Tetragonal ScNiRhSi2 from first principles

This crystal was derived from ScRh2Si2 (I4/mmm; itself a constructed crystal) by replacing 50% of the Rh by Cu in an ordered pattern, then replacing Cu by Ni.

r2SCAN: meta-GGA DFT (our DFT code), gave the structure
HSE06: hybrid DFT (our DFT code), relaxed for itself
PBEsol: plane-wave DFT (our DFT code), relaxed for itself
SevenNet-l3i5: machine-learned potential, relaxed for itself

Computing times, on virtual CPUs of a shared AMD EPYC server
Method | k-points | One run
r2SCAN (our DFT code) | 10×10×10 | 42 s on 1 CPU
PBEsol (our DFT code) | 10×10×10 | 37 s on 1 CPU
r2SCAN-L (VASP) | 10×10×10 | not given
rSCAN (VASP) | 10×10×10 | not given
HSE06 (our DFT code) | 8×8×8 | 43 s on 4 CPUs
SevenNet-l3i5 | n/a | under 1 s on 1 CPU
One run is the wall time to compute the 5-atom cell from scratch, at fixed geometry with those k-points, plus any analysis of its bands, orbitals and charges, which differs between methods.

The properties listed below are for a state with no moment on Ni. HSE06 tends to make a metal's bands too wide and its moments too large, so a GGA is often nearer to measurement. The density of states is a broadened average over interpolated bands, and can be 20% or more from the value at the Fermi level itself.

The crystal is tetragonal (I-4m2). Its primitive cell in extended XYZ format, in Å:
5
Lattice="-3.8378 0 0 0 -3.8378 0 1.9189 1.9189 4.9325" pbc="T T T"
Si 0 0 3.778
Si -1.919 -1.919 1.155
Sc 0 0 0
Ni 0 -1.919 2.466
Rh -1.919 0 2.466

At 0 K, r2SCAN finds no imaginary vibration at the zone centre.

Formation energy (eV/atom): r2SCAN gives −0.929, HSE06 gives −0.999, PBEsol gives −0.943, SevenNet-l3i5 gives −0.921
Volume per atom (Å³): r2SCAN gives 14.53, HSE06 gives 14.42, PBEsol gives 14.34, SevenNet-l3i5 gives 14.83
Bulk modulus (GPa): HSE06 gives 170, PBEsol gives 167, SevenNet-l3i5 gives 154
Density of states at E_F (states/eV per atom): r2SCAN gives 0.57, HSE06 gives 0.42, PBEsol gives 0.60
Shear modulus (GPa): HSE06 gives 81, PBEsol gives 73, SevenNet-l3i5 gives 46
Debye temperature from elasticity (K): HSE06 gives 501, PBEsol gives 476, SevenNet-l3i5 gives 383

It has no band gap in r2SCAN, and the states at the Fermi level are mainly Sc d, Ni d, Rh d and Si p. It has none in HSE06 either.